Relaxed point defects in Sr4Ag3As4 (P63/mmc)

Each is one defect in a periodic cell, named by the atoms that it adds and removes. Nearby atoms may have rearranged, and its site needn't be the most stable one. Unless it was free, the lattice is the bulk crystal's, which may come from another functional.

One Sr vacancy (Ag18As24Sr23), relaxed in r2SCAN:
65
Lattice="8.9407 0 -8.4052 -4.4704 7.7429 -8.4052 4.4704 7.7429 8.4052" pbc="T T T"
Sr 4.46 7.675 -12.76
Ag 6.673 6.488 -10.553
As 4.459 5.15 -10.525
Ag 2.246 6.47 -10.539
As 2.186 9.061 -10.528
As 6.718 9.069 -10.523
Ag 4.458 10.294 -10.538
Sr 6.746 3.905 -8.48
Sr 2.235 3.875 -8.41
Sr 4.463 7.745 -8.415
Sr 0.006 7.751 -8.412
Sr 6.746 11.576 -8.348
Ag 8.932 14.151 -7.883
Ag 6.835 1.194 -6.548
Ag -2.373 8.947 -6.55
As 8.937 2.711 -6.391
As -2.276 6.39 -6.356
As 6.727 14.125 -6.352
As 4.512 2.555 -6.327
Ag 4.446 5.169 -6.301
As 2.177 6.435 -6.305
As 6.727 6.41 -6.304
Ag 2.237 9.04 -6.291
Ag 6.699 8.996 -6.274
As -0.053 10.323 -6.326
As 4.468 10.345 -6.291
As 8.955 10.28 -6.272
Sr 6.808 11.626 -4.253
Sr 4.471 0.003 -4.207
Sr 6.691 3.827 -4.246
Sr -2.235 3.875 -4.207
Sr 2.133 3.866 -4.162
Sr 4.471 7.746 -4.207
Sr 9.003 7.701 -4.179
Sr -0.062 7.791 -4.236
Sr 2.25 11.665 -4.169
As 2.214 1.367 -2.062
As 4.473 5.147 -2.124
As -0.014 5.212 -2.143
As 8.994 5.169 -2.089
Ag 2.242 6.495 -2.141
Ag 6.704 6.452 -2.124
As 2.214 9.082 -2.111
As 6.764 9.057 -2.11
As 11.217 9.102 -2.059
Ag 4.495 10.323 -2.114
As 4.429 12.937 -2.088
As 0.004 12.781 -2.024
Ag 11.314 6.545 -1.865
Ag 2.106 14.298 -1.867
Ag 0.009 1.341 -0.532
Sr 2.195 3.916 -0.067
Sr 6.706 3.875 -0.005
Sr 0 7.746 -0.005
Sr 4.478 7.747 0
Sr 8.935 7.741 -0.003
Sr 2.195 11.587 0.065
Ag 4.483 5.198 2.123
As 2.223 6.423 2.108
As 6.755 6.431 2.113
Ag 2.269 9.003 2.138
Ag 6.695 9.022 2.124
As 4.482 10.342 2.11
Sr 2.235 3.875 4.198
Sr 4.481 7.817 4.345
